Relaxed structures from a DFT study of randomly placed P atoms on Ru sites in Ru (P63/mmc); 12.0 per 100 lattice sites

They can include metastable forms, forms that only their symmetry keeps from distorting, and reference structures, such as a clean host or a free molecule. Many lattices were held, and may come from another functional. Learned potentials proposed many of the starting structures, and made any amorphous part.

A periodic cell (23 P and 169 Ru atoms), relaxed in PBEsol with the lattice free:
192
Lattice="5.4428 -9.2801 -8.5438 10.631 -0.0022 8.3835 -5.4307 -9.2641 8.5336" pbc="T T T"
P 6.581 -8.555 -5.594
Ru 5.364 -10.877 -5.41
Ru 4.078 -8.543 -5.343
Ru 6.783 -9.918 -3.52
Ru 5.43 -12.368 -3.257
Ru 9.402 -9.956 -3.322
P 8.233 -7.845 -3.306
Ru 2.733 -12.379 -3.224
Ru 4.036 -10.065 -3.221
Ru 5.456 -7.753 -3.161
Ru 2.738 -7.744 -3.195
Ru 4.021 -5.427 -3.189
Ru 7.83 -10.573 -1.311
Ru 8.035 -6.359 -1.297
Ru 9.615 -8.586 -1.187
Ru 2.654 -15.452 -1.068
Ru 1.399 -13.188 -1.108
Ru 4.024 -13.138 -1.097
Ru 6.735 -13.085 -1.086
Ru 2.59 -10.869 -1.103
Ru 5.284 -10.86 -1.131
P 10.562 -10.737 -1.068
Ru 3.98 -8.554 -1.075
Ru 5.31 -6.163 -1.103
P 1.397 -3.94 -1.063
Ru 4.02 -3.916 -1.056
Ru 1.36 -8.481 -1.042
P 6.556 -8.464 -1.025
Ru 2.705 -6.239 -1.044
P 12.145 -8.457 -0.935
P 3.915 -10.259 0.818
P 11.078 -12.672 0.904
Ru 9.305 -10.265 0.944
Ru 6.693 -10.056 0.944
Ru 14.666 -10.097 0.856
Ru 8.108 -7.842 0.892
Ru 13.414 -7.738 0.923
Ru 6.741 -5.497 0.931
Ru 9.369 -5.458 0.923
Ru -0.028 -16.99 1.015
Ru 6.674 -14.741 1.032
Ru 5.28 -12.391 1.003
P 7.789 -12.265 0.953
Ru 11.969 -10.18 1.045
Ru 5.399 -7.753 0.965
Ru 10.75 -7.783 0.978
Ru 0.047 -3.162 1.03
Ru 2.686 -17.007 1.082
Ru 1.329 -14.728 1.063
Ru 3.991 -14.681 1.085
Ru 2.677 -12.391 1.074
Ru 1.361 -10.074 1.12
Ru 0.023 -7.754 1.076
Ru 1.408 -5.477 1.14
Ru 4.061 -5.437 1.137
Ru 2.699 -3.139 1.076
Ru 5.38 -3.119 1.057
Ru 1.329 -0.814 1.062
Ru 2.74 -7.802 1.152
P 0.044 -12.487 1.255
Ru 9.501 -12.746 2.65
Ru 5.204 -10.608 2.927
P 5.426 -6.3 2.908
P 6.834 -3.673 2.947
Ru 12.131 -13.212 3.041
Ru 6.774 -13.053 2.968
Ru 13.411 -10.877 3.032
Ru 6.743 -8.491 3.019
Ru 9.353 -8.522 3.05
Ru 8.095 -6.258 3
Ru 4.154 -17.755 3.143
Ru 5.356 -15.506 3.081
Ru 7.853 -10.769 3.141
Ru 12.055 -8.485 3.066
Ru 10.68 -6.194 3.058
Ru 13.367 -6.216 3.05
Ru 9.393 -3.897 3.058
Ru 2.736 -1.629 3.133
Ru -0.022 -15.477 3.19
Ru -1.346 -13.184 3.179
Ru 1.339 -13.162 3.208
Ru -0.032 -10.832 3.202
P 10.638 -10.65 3.233
P 3.788 -8.596 3.18
Ru -1.34 -8.528 3.187
Ru 1.293 -8.533 3.221
Ru 0.029 -6.194 3.23
Ru -1.314 -3.877 3.176
Ru 1.414 -3.898 3.192
Ru 5.385 -1.513 3.157
Ru 4.088 -13.101 3.3
Ru 2.657 -10.822 3.344
Ru 2.776 -6.183 3.322
Ru 4.119 -3.847 3.335
Ru 2.73 -15.5 3.355
Ru 8.138 -15.183 3.448
Ru 6.45 -5.173 4.685
Ru 5.151 -7.614 4.919
P 8.283 -16.958 5.022
P 5.589 -12.111 5.004
P 6.78 -0.841 5.011
Ru 10.671 -12.397 5.102
Ru 12.006 -10.048 5.121
Ru 12.009 -14.692 5.166
Ru 6.082 -14.389 5.2
Ru 8.027 -12.417 5.21
Ru 6.537 -9.957 5.163
Ru 9.241 -10.026 5.206
Ru 7.96 -7.711 5.185
Ru 10.662 -7.736 5.195
Ru 9.297 -5.413 5.18
Ru 11.985 -5.422 5.194
Ru 8.001 -3.169 5.191
Ru 10.668 -3.106 5.198
Ru 1.189 -14.634 5.312
P 3.71 -14.514 5.331
Ru -2.729 -12.369 5.303
Ru -0.043 -12.39 5.299
Ru -1.417 -10.057 5.338
Ru -2.73 -7.734 5.332
Ru -0.07 -7.731 5.335
Ru -1.388 -5.4 5.331
Ru 5.964 -17.196 5.406
P 9.387 -14.396 5.39
Ru 2.584 -12.387 5.358
Ru 1.199 -10.021 5.363
Ru 2.571 -7.756 5.384
Ru 1.32 -5.397 5.364
Ru 2.661 -3.033 5.359
Ru 5.329 -2.831 5.487
P 3.715 -9.919 5.587
Ru 4.063 -5.258 5.671
Ru 7.803 -15.554 6.989
P 10.64 -10.75 7.019
Ru 10.567 -15.422 7.249
Ru 5.239 -10.872 7.242
Ru 6.608 -4.103 7.241
Ru 7.604 -1.468 7.231
Ru 9.297 -17.795 7.291
Ru 7.839 -10.792 7.318
Ru 9.331 -8.501 7.331
Ru 6.575 -8.428 7.277
Ru 7.986 -6.229 7.325
Ru 10.613 -6.179 7.339
Ru 9.267 -3.884 7.311
Ru 10.597 -1.563 7.316
Ru 5.24 -15.455 7.397
Ru 3.963 -13.202 7.402
Ru 6.643 -13.131 7.419
Ru -2.791 -10.827 7.449
Ru 2.548 -10.819 7.443
P 5.293 -6.281 7.436
Ru 1.224 -13.152 7.461
Ru 9.477 -12.85 7.52
Ru -0.114 -10.847 7.458
Ru -4.118 -8.499 7.497
Ru -1.464 -8.531 7.466
Ru 1.257 -8.49 7.464
Ru 3.911 -8.435 7.478
Ru -0.097 -6.156 7.463
Ru 2.512 -6.217 7.47
Ru 3.956 -3.466 7.738
Ru 6.619 -14.718 9.443
Ru 9.26 -14.714 9.424
Ru 9.326 -10.113 9.411
Ru 7.975 -7.798 9.443
Ru 7.992 -3.099 9.408
Ru 2.621 -12.399 9.491
Ru 5.293 -12.354 9.459
Ru 7.898 -12.349 9.506
Ru 1.249 -10.063 9.53
Ru 3.939 -10.09 9.482
Ru 6.576 -10.031 9.452
Ru -0.125 -7.705 9.505
Ru 5.352 -7.719 9.54
Ru 3.895 -5.516 9.518
Ru 6.633 -5.522 9.483
Ru 9.306 -5.441 9.459
Ru -1.425 -10.051 9.579
P 2.693 -7.693 9.584
Ru 1.326 -8.373 11.477
Ru 6.58 -13.159 11.611
Ru 2.615 -10.789 11.598
Ru 5.254 -10.809 11.604
Ru 7.931 -10.817 11.568
Ru 3.93 -8.487 11.572
Ru 6.627 -8.511 11.604
Ru 7.966 -6.201 11.6
Ru 5.261 -6.143 11.616
Ru 3.845 -10.05 13.741
Ru 6.548 -10.042 13.732
Ru 5.288 -7.77 13.714

A periodic cell (23 P and 169 Ru atoms), relaxed in PBEsol with the lattice free:
192
Lattice="-8.0663 9.2942 -4.2753 -2.6619 4.6073 12.6873 10.7229 9.2652 -0.0026" pbc="T T T"
Ru -5.474 10.867 -3.315
Ru -6.72 8.506 -3.175
P -2.604 10.903 -3.179
Ru -4.026 13.096 -3.21
Ru -1.373 13.103 -3.163
Ru -0.021 15.485 -3.217
Ru 2.669 15.454 -3.227
Ru 1.303 17.784 -3.21
Ru -2.584 3.221 -1.302
Ru -3.944 10.206 -1.274
P -1.363 14.878 -1.292
Ru -6.72 10.084 -1.188
Ru -5.459 12.432 -1.16
Ru 5.351 12.361 -1.244
Ru 1.324 5.446 -1.094
Ru -3.985 5.46 -1.052
Ru 2.695 7.738 -1.082
Ru -2.679 7.757 -1.149
Ru 4.083 10.04 -1.111
Ru 1.36 10.063 -1.089
Ru 0.072 12.346 -1.109
Ru 2.712 12.377 -1.1
Ru 1.378 14.67 -1.076
Ru 4.008 14.703 -1.094
Ru 0.003 16.988 -1.07
Ru 2.627 16.966 -1.113
Ru -1.359 5.474 -1.027
Ru -0.029 7.781 -1.044
Ru -1.402 10.113 -1.022
Ru -5.305 7.808 -0.949
Ru 6.827 10.295 -0.592
Ru -2.42 12.771 -0.598
P -5.382 10.932 0.601
P -6.933 8.513 0.706
Ru 6.739 12.883 0.879
P 5.477 14.938 0.897
Ru -2.674 15.289 0.927
Ru 0.014 1.584 1.042
Ru -1.356 3.85 0.964
Ru 1.314 3.898 0.985
Ru -0.01 6.145 1.022
Ru 2.682 6.193 1.036
Ru 4.034 8.453 1.039
Ru -3.202 9.009 1.039
Ru 0.072 10.772 1.025
Ru 2.668 10.809 1.041
P 5.104 10.866 1.044
Ru 1.377 13.115 1.025
Ru 4.004 13.096 1.023
Ru -1.372 17.663 1.035
Ru 5.349 6.171 1.053
Ru 6.695 8.403 1.128
Ru 1.358 8.503 1.052
Ru -7.733 10.704 1.147
P -2.402 11.143 1.103
Ru 0.058 15.468 1.053
Ru 1.319 17.793 1.096
Ru -2.591 6.356 1.176
P -1.027 8.297 1.227
P 8.258 10.68 1.237
Ru -4.303 13 1.232
P -1.02 13.342 1.233
Ru 2.768 15.535 1.164
Ru -5.341 7.609 2.09
Ru -4.552 10.475 2.72
Ru -3.991 5.317 3.035
Ru -1.371 9.895 3.042
Ru 7.971 12.234 3.04
P -1.488 5.074 3.078
Ru 1.348 5.419 3.111
Ru -2.621 12.329 3.121
Ru 5.364 12.312 3.132
Ru -2.696 16.972 3.133
Ru 1.275 19.379 3.107
Ru -0.027 3.108 3.151
Ru 3.888 5.359 3.173
Ru 2.669 7.69 3.185
Ru 5.321 7.689 3.192
Ru 1.326 10.012 3.166
Ru 4.045 9.978 3.174
Ru 6.707 9.951 3.244
Ru -0.005 12.288 3.161
Ru 2.691 12.319 3.189
Ru -8.037 12.373 3.164
Ru 1.315 14.612 3.186
Ru 4.113 14.584 3.187
Ru -4.012 14.714 3.158
Ru -1.35 14.671 3.176
P 2.391 16.744 3.224
Ru -0.031 16.967 3.198
Ru 9.446 10.007 3.272
P -6.816 10.263 3.272
P -5.372 12.674 3.388
Ru -0.605 7.227 3.537
Ru -3.285 8.037 3.676
Ru 3.968 17.721 4.697
Ru -2.534 5.946 5.118
Ru 5.555 15.485 5.149
P 8.017 10.704 5.174
Ru -2.754 10.761 5.155
Ru -9.396 13.186 5.241
Ru -0.027 20.082 5.245
Ru -1.419 3.52 5.32
Ru 1.194 3.927 5.256
Ru 2.7 6.149 5.326
Ru 1.234 8.393 5.298
Ru 4.006 8.444 5.304
P -1.26 8.712 5.274
Ru -8.079 10.826 5.275
Ru -5.386 10.836 5.26
Ru -0.001 10.768 5.251
Ru 2.69 10.752 5.272
Ru 5.359 10.792 5.282
Ru -4.008 13.132 5.29
Ru -1.355 13.079 5.25
Ru 1.368 13.099 5.305
Ru 4.011 13.09 5.29
Ru 6.688 13.091 5.268
Ru -6.739 13.151 5.326
Ru -2.694 15.446 5.284
Ru 0.011 15.415 5.295
Ru 2.696 15.421 5.267
Ru -5.376 15.45 5.307
Ru -4.002 17.781 5.258
Ru -1.368 17.764 5.266
Ru 1.334 17.79 5.267
P 0.227 6.104 5.493
P -4.467 8.655 5.501
Ru -2.58 7.721 7.031
Ru -1.295 5.383 7.329
Ru 4.06 14.715 7.33
Ru 6.715 14.667 7.3
Ru 2.691 17 7.324
Ru -5.385 7.667 7.394
Ru 2.682 7.723 7.414
Ru -4.028 10.034 7.403
Ru 1.328 10.016 7.371
Ru 4.048 10.024 7.409
Ru 6.731 10.025 7.396
Ru -6.728 10.054 7.354
Ru -1.356 10.055 7.355
Ru -5.36 12.35 7.378
Ru -2.658 12.328 7.363
Ru -0.006 12.324 7.367
P 2.687 12.252 7.384
Ru -8.055 12.357 7.386
Ru 5.363 12.351 7.387
Ru -1.338 14.646 7.373
Ru -6.669 14.69 7.444
Ru -4.043 14.686 7.409
Ru 1.393 14.713 7.402
Ru -5.353 17.01 7.353
Ru -2.673 16.994 7.381
Ru 0.002 16.977 7.355
Ru -1.351 19.335 7.357
Ru 1.335 19.331 7.354
Ru -0.027 21.65 7.365
Ru 1.36 5.42 7.493
Ru 8.019 12.33 7.481
Ru 0.059 7.745 7.596
P -3.969 8.435 9.274
Ru -2.746 6.186 9.383
Ru 1.34 17.783 9.433
Ru 4.007 17.799 9.422
Ru -1.522 8.529 9.451
P 1.4 8.48 9.533
Ru -8.024 10.849 9.537
Ru -5.378 10.796 9.471
Ru -0.009 10.805 9.487
Ru 2.699 10.763 9.539
Ru 5.357 10.818 9.513
Ru -2.686 10.854 9.512
Ru -6.697 13.086 9.505
Ru -4.015 13.126 9.515
Ru -1.336 13.086 9.493
Ru 1.372 13.056 9.465
Ru 4.002 13.125 9.498
Ru 6.684 13.136 9.511
Ru -2.637 15.444 9.5
Ru -0.012 15.443 9.469
P 2.671 15.408 9.538
Ru 5.277 15.381 9.544
Ru -1.325 17.747 9.479
Ru -0.055 6.122 9.603
P -1.4 5.367 11.606
Ru -2.643 7.72 11.595
Ru 0.034 7.789 11.559
Ru 1.342 9.995 11.637
Ru 2.702 12.337 11.611
Ru 5.354 12.389 11.627
Ru 6.735 14.676 11.605
Ru 4.05 10.002 11.667

A periodic cell (23 P and 169 Ru atoms), relaxed in PBEsol with the lattice free:
192
Lattice="1.2864 -2.3571 12.6674 -12.1312 -7.0049 0.071 6.705 -11.5716 -4.2122" pbc="T T T"
Ru 3.958 -9.94 -3.207
Ru -2.749 -17.042 -3.105
Ru -1.405 -14.759 -3.074
Ru -4.07 -14.634 -3.119
Ru 1.319 -14.633 -3.107
Ru 5.299 -12.28 -3.055
Ru -5.445 -16.95 -2.974
P -0.074 -12.709 -3.006
Ru 2.616 -12.154 -2.899
Ru -0.017 -10.84 -1.338
P 2.443 -10.597 -1.153
Ru 3.916 -8.427 -1.151
P -5.301 -15.234 -1.12
P 5.657 -10.995 -1.101
Ru -5.452 -10.799 -1.059
Ru 1.315 -8.462 -1.125
Ru 2.664 -6.164 -1.103
Ru 1.305 -3.804 -1.087
Ru -4.012 -17.844 -0.997
Ru -2.719 -15.496 -0.989
Ru -0.025 -15.461 -0.98
Ru -6.735 -13.17 -0.982
Ru -1.404 -13.145 -1.018
Ru -8.104 -10.859 -1.043
Ru -6.761 -8.496 -1.024
Ru -4.075 -8.478 -1.016
Ru -1.388 -8.422 -0.997
Ru -2.711 -6.126 -0.989
Ru -0.042 -6.137 -0.991
Ru 1.285 -13.195 -0.889
Ru -4.107 -13.05 -0.937
Ru -2.821 -10.796 -0.869
Ru 4.099 -13.1 -0.74
Ru 4.096 -10.349 0.589
Ru -6.769 -14.92 1.013
Ru -0.112 -12.322 1.037
Ru 1.335 -10.13 0.985
Ru 2.661 -7.75 1.028
Ru 1.383 -5.405 1.017
Ru -4.064 -5.31 1.032
Ru -5.378 -17.089 1.099
Ru -2.745 -17.047 1.121
Ru -4.121 -14.779 1.088
Ru -1.386 -14.68 1.127
Ru -8.117 -12.408 1.067
Ru -2.667 -12.438 1.147
Ru -9.409 -10.096 1.073
Ru -6.742 -10.08 1.056
Ru -1.316 -10.014 1.096
P -3.929 -9.828 1.14
Ru -10.802 -7.772 1.102
Ru -8.078 -7.777 1.077
Ru 0.011 -7.76 1.08
Ru -5.414 -7.732 1.103
Ru -2.686 -7.666 1.131
Ru -6.726 -5.443 1.115
Ru -0.019 -3.084 1.079
Ru 1.303 -14.763 1.164
P -5.544 -12.619 1.151
Ru -1.363 -5.38 1.158
Ru -2.691 -3.013 1.214
Ru 2.506 -12.48 1.311
P 4.933 -12.417 1.403
Ru 6.602 -13.151 2.936
P 1.486 -8.599 3.048
P -2.841 -6.028 2.976
Ru -5.363 -10.855 3.11
Ru 5.308 -10.813 3.149
Ru 4.018 -8.569 3.089
Ru 0.102 -6.226 3.121
Ru 2.705 -6.169 3.114
Ru 1.411 -3.896 3.086
Ru 0.058 -1.576 3.148
Ru -4.083 -17.851 3.206
Ru -1.435 -17.819 3.201
Ru -5.45 -15.548 3.167
Ru -2.748 -15.497 3.218
Ru -0.131 -15.536 3.204
Ru -6.752 -13.231 3.159
Ru -4.07 -13.193 3.166
P 1.143 -13.001 3.171
Ru -8.064 -10.891 3.183
Ru -2.689 -10.825 3.179
Ru 0 -10.73 3.241
Ru -9.417 -8.547 3.191
Ru -6.731 -8.548 3.192
Ru -4.045 -8.516 3.198
Ru -8.086 -6.234 3.204
Ru -5.366 -6.204 3.226
Ru -1.262 -13.141 3.276
Ru 2.629 -10.841 3.279
Ru -1.412 -8.473 3.28
Ru -4.005 -3.824 3.287
Ru 4.005 -13.271 3.374
Ru -1.27 -3.863 3.391
Ru 2.377 -15.245 3.513
Ru -1.644 -6.067 5.037
Ru 0.202 -7.927 5.129
P 0.322 -3.057 5.099
Ru -6.767 -14.765 5.246
Ru -5.416 -12.413 5.229
Ru 1.314 -5.447 5.21
Ru -4.123 -19.409 5.318
Ru -5.448 -17.082 5.315
Ru -0.177 -17.145 5.334
P -2.806 -17 5.278
Ru -4.108 -14.739 5.282
Ru -1.373 -14.708 5.342
Ru 2.356 -13.068 5.304
Ru -8.106 -12.439 5.303
Ru -2.745 -12.411 5.285
Ru 5.395 -12.361 5.263
Ru -9.385 -10.115 5.302
Ru -6.733 -10.118 5.283
Ru -4.068 -10.133 5.283
Ru 4.078 -9.997 5.257
Ru -10.696 -7.797 5.299
Ru -8.099 -7.802 5.309
Ru -5.415 -7.759 5.328
Ru 2.717 -7.75 5.285
Ru -6.764 -5.497 5.314
Ru -1.337 -10.126 5.369
P -2.912 -8.001 5.388
Ru -4.162 -5.435 5.421
Ru 4.243 -15.25 5.495
P 1.017 -14.951 5.547
Ru 1.427 -10.294 5.501
Ru -2.663 -3.392 5.576
Ru -0.155 -12.378 5.674
P 2.873 -11.344 6.965
P -6.709 -13.022 7.26
Ru -1.442 -8.374 7.288
Ru 0.025 -6.271 7.262
Ru 1.23 -3.894 7.291
Ru -5.414 -15.543 7.369
Ru -2.802 -15.513 7.402
P -1.749 -13.267 7.388
Ru 4.107 -13.322 7.374
Ru -4.187 -13.209 7.4
Ru 6.674 -13.079 7.435
Ru -8.114 -10.887 7.422
Ru -5.41 -10.812 7.426
Ru -2.725 -10.842 7.417
Ru 5.292 -10.821 7.36
Ru -9.474 -8.613 7.434
Ru -6.781 -8.567 7.42
Ru -4.093 -8.564 7.44
Ru 1.334 -8.497 7.353
Ru 2.558 -6.147 7.353
Ru -1.499 -17.871 7.455
Ru -4.148 -17.825 7.482
Ru -0.161 -15.675 7.464
Ru 2.445 -15.318 7.483
Ru 4.213 -8.117 7.536
Ru -5.448 -6.235 7.451
P -1.263 -3.741 7.522
Ru -2.578 -5.682 7.611
Ru 0.12 -10.753 7.739
Ru 0.533 -13.312 8.209
Ru 2.583 -12.065 9.145
Ru 3.954 -9.93 9.396
Ru 0.035 -3.014 9.45
Ru -5.494 -17.043 9.539
Ru -4.118 -14.718 9.538
Ru -1.507 -14.702 9.547
Ru -8.158 -12.476 9.502
Ru -5.5 -12.422 9.526
Ru -2.785 -12.387 9.542
Ru -9.505 -10.181 9.546
Ru -6.825 -10.093 9.545
Ru -1.523 -9.99 9.538
Ru -8.168 -7.844 9.545
Ru -5.471 -7.793 9.544
Ru -0.067 -7.82 9.493
Ru -2.77 -7.67 9.508
Ru 2.547 -7.69 9.516
Ru 1.179 -5.39 9.469
Ru -4.108 -10.095 9.551
P 1.394 -9.868 9.639
P -1.222 -5.792 9.601
Ru -4.314 -5.445 9.603
P -6.713 -14.842 9.746
P -0.46 -12.182 9.891
Ru -2.731 -5.942 11.592
Ru 1.215 -3.882 11.611
Ru -8.17 -10.909 11.654
Ru -9.523 -8.606 11.659
Ru -6.812 -8.574 11.663
Ru -4.113 -8.514 11.652
Ru -5.521 -6.264 11.679
Ru -0.05 -6.234 11.701
P -1.313 -3.833 11.915
